Relaxed structures from a DFT study of GaMe3 adsorbed on bare Si(100), with buckled dimers (p(2×2))

They can include metastable forms and reference structures, such as a clean host or a free molecule. Learned potentials proposed many of the starting structures, and made any amorphous part.

A slab (C3GaH25Si56), relaxed in r2SCAN+rVV10 with the first 32 atoms held:
85
Lattice="10.8715 0 0 0 10.8715 0 0 0 30" pbc="T T F"
H 0.814 0.797 5.007
H 6.227 0.815 5
H 1.92 1.904 5.007
H 7.338 1.927 5
H 3.515 3.532 5.007
H 8.969 3.509 5
H 4.622 4.638 5.007
H 10.08 4.62 5
H 6.25 6.233 5.007
H 0.791 6.251 5
H 7.356 7.339 5.007
H 1.903 7.362 5
H 3.533 8.945 5
H 8.951 8.968 5.007
H 4.644 10.056 5
H 10.057 10.074 5.007
Si 0 0 5.929
Si 5.436 0 5.929
Si 2.718 2.718 5.929
Si 8.154 2.718 5.929
Si 0 5.436 5.929
Si 5.436 5.436 5.929
Si 2.718 8.154 5.929
Si 8.154 8.154 5.929
Si 4.077 1.359 7.287
Si 9.513 1.359 7.287
Si 1.359 4.077 7.287
Si 6.795 4.077 7.287
Si 4.077 6.795 7.287
Si 9.513 6.795 7.287
Si 1.359 9.513 7.287
Si 6.795 9.513 7.287
Si 8.149 0.012 8.648
Si 5.473 2.676 8.644
Si 10.823 2.767 8.637
Si 2.706 5.441 8.648
Si 8.156 5.434 8.649
Si 0.043 8.116 8.644
Si 5.393 8.197 8.638
Si 2.738 10.852 8.636
Si 1.344 1.374 9.874
Si 4.105 4.064 9.921
Si 6.764 6.826 9.915
Si 9.525 9.483 9.921
Si 6.811 1.339 10.09
Si 9.491 4.099 10.094
Si 1.379 6.779 10.09
Si 4.062 9.527 10.096
Si 0.018 0.013 11.212
Si 2.704 2.7 11.214
Si 5.44 5.434 11.251
Si 8.156 8.149 11.251
Si 8.116 2.747 11.492
Si 10.843 5.474 11.493
Si 2.741 8.132 11.499
Si 5.457 10.849 11.499
Si 9.587 1.326 12.693
Si 4.112 1.502 12.739
Si 1.392 4.003 12.697
Si 1.215 9.477 12.739
Si 6.686 4.165 12.759
Si 4.255 6.817 12.797
Si 9.425 6.904 12.76
Si 6.773 9.335 12.798
Si 2.132 0.585 13.505
Si 3.458 4.757 13.48
Si 8.833 10.132 13.479
Si 0.476 2.241 13.976
Si 7.644 5.945 13.984
Si 5.019 3.173 14.161
Si 10.417 8.571 14.162
Si 5.918 7.671 14.27
H 9.065 4.521 15.391
C 8.308 5.279 15.633
H 7.524 4.804 16.225
H 8.784 6.062 16.226
Ga 10.779 2.769 16.271
H 8.448 1.77 16.395
H 0.899 5.093 16.492
C 9.329 1.711 17.04
H 9.625 0.66 17.089
C 0.953 4.191 17.106
H 2.004 3.896 17.156
H 9.057 2.05 18.04
H 0.601 4.426 18.11

A slab (C3GaH25Si56), relaxed in r2SCAN+rVV10 with the first 32 atoms held:
85
Lattice="10.8715 0 0 0 10.8715 0 0 0 30" pbc="T T F"
H 0.814 0.797 5.007
H 6.227 0.815 5
H 1.92 1.904 5.007
H 7.338 1.927 5
H 3.515 3.532 5.007
H 8.969 3.509 5
H 4.622 4.638 5.007
H 10.08 4.62 5
H 6.25 6.233 5.007
H 0.791 6.251 5
H 7.356 7.339 5.007
H 1.903 7.362 5
H 3.533 8.945 5
H 8.951 8.968 5.007
H 4.644 10.056 5
H 10.057 10.074 5.007
Si 0 0 5.929
Si 5.436 0 5.929
Si 2.718 2.718 5.929
Si 8.154 2.718 5.929
Si 0 5.436 5.929
Si 5.436 5.436 5.929
Si 2.718 8.154 5.929
Si 8.154 8.154 5.929
Si 4.077 1.359 7.287
Si 9.513 1.359 7.287
Si 1.359 4.077 7.287
Si 6.795 4.077 7.287
Si 4.077 6.795 7.287
Si 9.513 6.795 7.287
Si 1.359 9.513 7.287
Si 6.795 9.513 7.287
Si 8.144 0.011 8.646
Si 5.479 2.677 8.644
Si 10.825 2.765 8.641
Si 2.706 5.447 8.646
Si 8.171 5.42 8.643
Si 0.039 8.112 8.646
Si 5.393 8.197 8.638
Si 2.727 10.864 8.644
Si 1.334 1.384 9.9
Si 4.098 4.061 9.908
Si 6.778 6.813 9.89
Si 9.525 9.49 9.914
Si 6.822 1.348 10.096
Si 9.497 4.094 10.106
Si 1.371 6.77 10.097
Si 4.06 9.532 10.09
Si 0.001 0.001 11.229
Si 2.716 2.719 11.229
Si 5.476 5.408 11.214
Si 8.168 8.123 11.224
Si 5.433 0.009 11.49
Si 8.153 2.721 11.518
Si 10.867 5.441 11.52
Si 2.715 8.156 11.489
Si 4.209 6.756 12.704
Si 6.84 9.407 12.719
Si 9.677 1.37 12.769
Si 4.075 1.507 12.752
Si 1.358 3.925 12.768
Si 6.684 4.13 12.759
Si 9.45 6.904 12.762
Si 1.215 9.514 12.753
Si 2.027 0.693 13.508
Si 3.434 4.698 13.486
Si 8.905 10.169 13.49
Si 7.695 5.885 13.98
Si 6.011 7.612 14.003
Si 0.455 2.274 14.234
Si 5.025 3.154 14.176
Si 10.435 8.564 14.175
H 4.055 10.479 15.44
H 8.95 4.611 15.698
C 8.181 5.388 15.731
H 2.612 9.489 15.783
Ga 4.657 8.013 15.924
C 3.648 9.691 16.076
H 7.319 4.994 16.273
H 8.583 6.243 16.279
H 4.532 5.569 16.727
H 3.629 10.041 17.11
C 4.418 6.546 17.2
H 3.445 6.599 17.69
H 5.191 6.631 17.97

A slab (C3GaH25Si56), relaxed in r2SCAN+rVV10 with the first 32 atoms held:
85
Lattice="10.8715 0 0 0 10.8715 0 0 0 30" pbc="T T F"
H 0.814 0.797 5.007
H 6.227 0.815 5
H 1.92 1.904 5.007
H 7.338 1.927 5
H 3.515 3.532 5.007
H 8.969 3.509 5
H 4.622 4.638 5.007
H 10.08 4.62 5
H 6.25 6.233 5.007
H 0.791 6.251 5
H 7.356 7.339 5.007
H 1.903 7.362 5
H 3.533 8.945 5
H 8.951 8.968 5.007
H 4.644 10.056 5
H 10.057 10.074 5.007
Si 0 0 5.929
Si 5.436 0 5.929
Si 2.718 2.718 5.929
Si 8.154 2.718 5.929
Si 0 5.436 5.929
Si 5.436 5.436 5.929
Si 2.718 8.154 5.929
Si 8.154 8.154 5.929
Si 4.077 1.359 7.287
Si 9.513 1.359 7.287
Si 1.359 4.077 7.287
Si 6.795 4.077 7.287
Si 4.077 6.795 7.287
Si 9.513 6.795 7.287
Si 1.359 9.513 7.287
Si 6.795 9.513 7.287
Si 8.149 0.012 8.649
Si 5.474 2.675 8.644
Si 10.823 2.767 8.637
Si 2.706 5.441 8.648
Si 8.156 5.433 8.65
Si 0.043 8.117 8.644
Si 5.393 8.197 8.638
Si 2.738 10.852 8.636
Si 1.344 1.374 9.874
Si 4.106 4.064 9.92
Si 6.764 6.826 9.915
Si 9.525 9.484 9.923
Si 6.812 1.339 10.091
Si 9.49 4.099 10.095
Si 1.379 6.779 10.09
Si 4.062 9.528 10.096
Si 0.018 0.015 11.215
Si 2.706 2.7 11.211
Si 5.44 5.434 11.251
Si 8.156 8.149 11.252
Si 8.116 2.747 11.494
Si 10.843 5.474 11.492
Si 2.74 8.133 11.499
Si 5.458 10.849 11.499
Si 9.586 1.327 12.7
Si 4.113 1.503 12.739
Si 1.392 4.002 12.692
Si 1.216 9.478 12.741
Si 6.684 4.165 12.76
Si 4.254 6.817 12.797
Si 9.425 6.903 12.762
Si 6.772 9.335 12.798
Si 2.133 0.586 13.504
Si 3.457 4.757 13.478
Si 8.832 10.131 13.481
Si 0.478 2.243 13.977
Si 7.643 5.945 13.987
Si 5.018 3.173 14.163
Si 10.417 8.57 14.163
Si 5.917 7.671 14.27
H 9.039 4.503 15.403
C 8.3 5.28 15.638
H 7.509 4.826 16.238
H 8.794 6.058 16.224
Ga 10.853 2.835 16.274
H 0.931 5.187 16.342
H 8.557 1.792 16.559
H 2.095 4.043 17.001
C 1.036 4.314 16.991
H 9.791 0.746 17.249
C 9.467 1.786 17.163
H 0.73 4.588 18.001
H 9.236 2.169 18.157

A slab (C3GaH25Si56), relaxed in r2SCAN+rVV10 with the first 32 atoms held:
85
Lattice="10.8715 0 0 0 10.8715 0 0 0 30" pbc="T T F"
H 0.814 0.797 5.007
H 6.227 0.815 5
H 1.92 1.904 5.007
H 7.338 1.927 5
H 3.515 3.532 5.007
H 8.969 3.509 5
H 4.622 4.638 5.007
H 10.08 4.62 5
H 6.25 6.233 5.007
H 0.791 6.251 5
H 7.356 7.339 5.007
H 1.903 7.362 5
H 3.533 8.945 5
H 8.951 8.968 5.007
H 4.644 10.056 5
H 10.057 10.074 5.007
Si 0 0 5.929
Si 5.436 0 5.929
Si 2.718 2.718 5.929
Si 8.154 2.718 5.929
Si 0 5.436 5.929
Si 5.436 5.436 5.929
Si 2.718 8.154 5.929
Si 8.154 8.154 5.929
Si 4.077 1.359 7.287
Si 9.513 1.359 7.287
Si 1.359 4.077 7.287
Si 6.795 4.077 7.287
Si 4.077 6.795 7.287
Si 9.513 6.795 7.287
Si 1.359 9.513 7.287
Si 6.795 9.513 7.287
Si 8.146 0.008 8.646
Si 5.472 2.682 8.641
Si 10.84 2.757 8.645
Si 8.172 5.422 8.643
Si 2.697 5.457 8.643
Si 0.044 8.11 8.643
Si 5.397 8.187 8.645
Si 2.731 10.856 8.644
Si 1.349 1.37 9.913
Si 4.087 4.068 9.897
Si 6.788 6.807 9.909
Si 9.536 9.49 9.908
Si 6.809 1.346 10.087
Si 9.512 4.106 10.095
Si 1.371 6.784 10.11
Si 4.049 9.516 10.094
Si 10.867 0.002 11.239
Si 2.679 2.771 11.231
Si 5.389 5.476 11.224
Si 8.153 8.158 11.239
Si 8.172 2.71 11.476
Si 0.007 5.435 11.527
Si 2.72 8.151 11.526
Si 5.444 10.856 11.478
Si 4.007 1.413 12.723
Si 6.744 4.148 12.719
Si 9.662 1.374 12.762
Si 1.426 3.994 12.79
Si 4.167 6.73 12.779
Si 9.524 6.956 12.775
Si 6.78 9.365 12.761
Si 1.198 9.506 12.775
Si 1.92 0.721 13.497
Si 4.651 3.508 13.499
Si 7.438 6.233 13.493
Si 8.832 10.195 13.477
Si 3.073 5.091 14.115
Si 0.423 2.338 14.192
Si 5.82 7.726 14.186
Si 10.395 8.632 14.205
H 2.64 8.301 15.054
H 10.819 5.629 15.234
C 2.662 8.016 16.111
C 0.328 5.56 16.258
Ga 2.244 6.088 16.429
H 3.646 8.275 16.506
H 0.166 4.539 16.609
H 1.909 8.624 16.623
H 10.598 6.238 16.871
H 4.409 5.363 17.639
H 3.203 4.067 17.733
C 3.347 5.148 17.771
H 3.062 5.487 18.772

A slab (C3GaH25Si56), relaxed in r2SCAN+rVV10 with the first 32 atoms held:
85
Lattice="10.8715 0 0 0 10.8715 0 0 0 30" pbc="T T F"
H 0.814 0.797 5.007
H 6.227 0.815 5
H 1.92 1.904 5.007
H 7.338 1.927 5
H 3.515 3.532 5.007
H 8.969 3.509 5
H 4.622 4.638 5.007
H 10.08 4.62 5
H 6.25 6.233 5.007
H 0.791 6.251 5
H 7.356 7.339 5.007
H 1.903 7.362 5
H 3.533 8.945 5
H 8.951 8.968 5.007
H 4.644 10.056 5
H 10.057 10.074 5.007
Si 0 0 5.929
Si 5.436 0 5.929
Si 2.718 2.718 5.929
Si 8.154 2.718 5.929
Si 0 5.436 5.929
Si 5.436 5.436 5.929
Si 2.718 8.154 5.929
Si 8.154 8.154 5.929
Si 4.077 1.359 7.287
Si 9.513 1.359 7.287
Si 1.359 4.077 7.287
Si 6.795 4.077 7.287
Si 4.077 6.795 7.287
Si 9.513 6.795 7.287
Si 1.359 9.513 7.287
Si 6.795 9.513 7.287
Si 8.149 0.012 8.648
Si 5.473 2.676 8.644
Si 10.823 2.767 8.637
Si 2.706 5.441 8.648
Si 8.156 5.434 8.65
Si 0.043 8.116 8.644
Si 5.392 8.198 8.638
Si 2.738 10.852 8.636
Si 1.344 1.374 9.874
Si 4.106 4.065 9.921
Si 6.764 6.826 9.915
Si 9.525 9.484 9.921
Si 6.811 1.339 10.09
Si 9.49 4.099 10.094
Si 1.379 6.779 10.09
Si 4.062 9.528 10.096
Si 0.018 0.014 11.213
Si 2.704 2.701 11.213
Si 5.441 5.434 11.251
Si 8.156 8.15 11.251
Si 8.116 2.747 11.492
Si 10.843 5.474 11.492
Si 2.74 8.132 11.499
Si 5.457 10.849 11.499
Si 9.587 1.327 12.696
Si 4.112 1.503 12.739
Si 1.392 4.003 12.696
Si 1.216 9.477 12.739
Si 6.685 4.165 12.76
Si 4.255 6.817 12.798
Si 9.425 6.904 12.759
Si 6.772 9.335 12.798
Si 2.132 0.586 13.504
Si 3.458 4.757 13.48
Si 8.832 10.132 13.48
Si 0.476 2.242 13.977
Si 7.645 5.945 13.984
Si 5.019 3.173 14.162
Si 10.417 8.571 14.162
Si 5.918 7.671 14.271
H 9.069 4.526 15.393
C 8.31 5.282 15.633
H 7.527 4.805 16.226
H 8.783 6.066 16.226
Ga 10.804 2.787 16.274
H 8.476 1.792 16.449
H 0.923 5.115 16.457
H 9.663 0.684 17.126
C 9.368 1.736 17.078
H 2.042 3.927 17.111
C 0.99 4.218 17.077
H 9.116 2.08 18.08
H 0.656 4.462 18.086

A slab (C3GaH25Si56), relaxed in r2SCAN+rVV10 with the first 32 atoms held:
85
Lattice="10.8715 0 0 0 10.8715 0 0 0 30" pbc="T T F"
H 0.814 0.797 5.007
H 6.227 0.815 5
H 1.92 1.904 5.007
H 7.338 1.927 5
H 3.515 3.532 5.007
H 8.969 3.509 5
H 4.622 4.638 5.007
H 10.08 4.62 5
H 6.25 6.233 5.007
H 0.791 6.251 5
H 7.356 7.339 5.007
H 1.903 7.362 5
H 3.533 8.945 5
H 8.951 8.968 5.007
H 4.644 10.056 5
H 10.057 10.074 5.007
Si 0 0 5.929
Si 5.436 0 5.929
Si 2.718 2.718 5.929
Si 8.154 2.718 5.929
Si 0 5.436 5.929
Si 5.436 5.436 5.929
Si 2.718 8.154 5.929
Si 8.154 8.154 5.929
Si 4.077 1.359 7.287
Si 9.513 1.359 7.287
Si 1.359 4.077 7.287
Si 6.795 4.077 7.287
Si 4.077 6.795 7.287
Si 9.513 6.795 7.287
Si 1.359 9.513 7.287
Si 6.795 9.513 7.287
Si 8.146 0.008 8.646
Si 5.472 2.682 8.641
Si 10.839 2.757 8.645
Si 8.17 5.423 8.643
Si 2.697 5.457 8.643
Si 0.044 8.11 8.643
Si 5.397 8.186 8.645
Si 2.732 10.854 8.643
Si 1.347 1.367 9.909
Si 4.087 4.068 9.897
Si 6.785 6.806 9.912
Si 9.536 9.489 9.908
Si 6.809 1.345 10.087
Si 9.51 4.105 10.094
Si 1.37 6.783 10.11
Si 4.048 9.514 10.094
Si 10.867 0.001 11.239
Si 2.678 2.766 11.224
Si 5.385 5.476 11.23
Si 8.152 8.158 11.238
Si 8.171 2.711 11.477
Si 0.004 5.435 11.526
Si 2.719 8.148 11.527
Si 5.444 10.854 11.476
Si 4.006 1.411 12.718
Si 6.742 4.148 12.722
Si 9.661 1.374 12.761
Si 1.425 3.988 12.78
Si 4.162 6.729 12.788
Si 9.521 6.956 12.775
Si 6.78 9.364 12.761
Si 1.198 9.502 12.775
Si 1.92 0.717 13.492
Si 4.647 3.504 13.497
Si 7.435 6.235 13.497
Si 8.831 10.195 13.477
Si 3.065 5.083 14.113
Si 0.427 2.335 14.187
Si 5.817 7.731 14.191
Si 10.393 8.631 14.205
H 10.739 5.53 15.061
H 2.543 8.218 15.209
C 0.157 5.506 16.116
C 2.605 7.85 16.237
Ga 2.084 5.934 16.426
H 10.778 4.518 16.508
H 10.418 6.253 16.634
H 3.622 8.021 16.595
H 1.919 8.457 16.838
H 2.839 3.78 17.639
H 4.111 5.011 17.746
C 3.033 4.846 17.775
H 2.679 5.123 18.773

A slab (C3GaH25Si56), relaxed in r2SCAN+rVV10 with the first 32 atoms held:
85
Lattice="10.8715 0 0 0 10.8715 0 0 0 30" pbc="T T F"
H 0.814 0.797 5.007
H 6.227 0.815 5
H 1.92 1.904 5.007
H 7.338 1.927 5
H 3.515 3.532 5.007
H 8.969 3.509 5
H 4.622 4.638 5.007
H 10.08 4.62 5
H 6.25 6.233 5.007
H 0.791 6.251 5
H 7.356 7.339 5.007
H 1.903 7.362 5
H 3.533 8.945 5
H 8.951 8.968 5.007
H 4.644 10.056 5
H 10.057 10.074 5.007
Si 0 0 5.929
Si 5.436 0 5.929
Si 2.718 2.718 5.929
Si 8.154 2.718 5.929
Si 0 5.436 5.929
Si 5.436 5.436 5.929
Si 2.718 8.154 5.929
Si 8.154 8.154 5.929
Si 4.077 1.359 7.287
Si 9.513 1.359 7.287
Si 1.359 4.077 7.287
Si 6.795 4.077 7.287
Si 4.077 6.795 7.287
Si 9.513 6.795 7.287
Si 1.359 9.513 7.287
Si 6.795 9.513 7.287
Si 8.136 0.019 8.641
Si 5.481 2.674 8.642
Si 10.831 2.756 8.646
Si 2.709 5.445 8.646
Si 8.166 5.42 8.645
Si 0.044 8.111 8.638
Si 5.398 8.195 8.645
Si 2.729 10.862 8.646
Si 1.338 1.372 9.916
Si 4.101 4.053 9.906
Si 6.782 6.812 9.908
Si 9.529 9.497 9.885
Si 6.81 1.345 10.105
Si 9.489 4.087 10.098
Si 1.377 6.778 10.094
Si 4.064 9.538 10.094
Si 10.833 0.018 11.22
Si 2.718 2.72 11.239
Si 5.433 5.44 11.235
Si 8.136 8.185 11.209
Si 8.158 2.713 11.52
Si 10.87 5.433 11.492
Si 2.721 8.158 11.492
Si 5.437 10.87 11.513
Si 9.468 6.919 12.714
Si 6.855 9.403 12.737
Si 1.239 9.564 12.718
Si 9.62 1.297 12.764
Si 4.087 1.516 12.775
Si 1.353 3.938 12.764
Si 6.642 4.074 12.767
Si 4.219 6.805 12.764
Si 2.009 0.753 13.489
Si 3.411 4.747 13.496
Si 7.407 6.15 13.479
Si 10.306 8.724 14
Si 8.59 10.411 13.974
Si 0.404 2.28 14.178
Si 4.986 3.178 14.221
Si 5.884 7.756 14.168
H 5.327 0.062 15.697
H 0.749 7.439 15.684
C 10.838 8.198 15.731
Ga 7.861 0.09 16.203
H 9.99 7.785 16.282
H 0.351 9.058 16.285
C 5.942 0.172 16.589
H 5.696 1.119 17.076
H 10.11 0.805 17.223
H 5.692 10.235 17.282
C 9.19 0.37 17.615
H 9.441 10.271 18.055
H 8.8 1.005 18.411

The free adsorbate (C3GaH9), relaxed in r2SCAN+rVV10:
13
C3GaH9
Ga 0.01 0.002 -0.011
C 0.661 1.797 -0.452
H 1.734 1.804 -0.647
H 0.488 2.457 0.403
H 0.142 2.231 -1.308
C -1.762 -0.577 -0.618
H -2.185 -1.358 0.015
H -1.672 -0.99 -1.627
H -2.466 0.254 -0.676
C 1.111 -1.218 1.058
H 1.063 -2.237 0.669
H 2.155 -0.911 1.113
H 0.72 -1.255 2.079
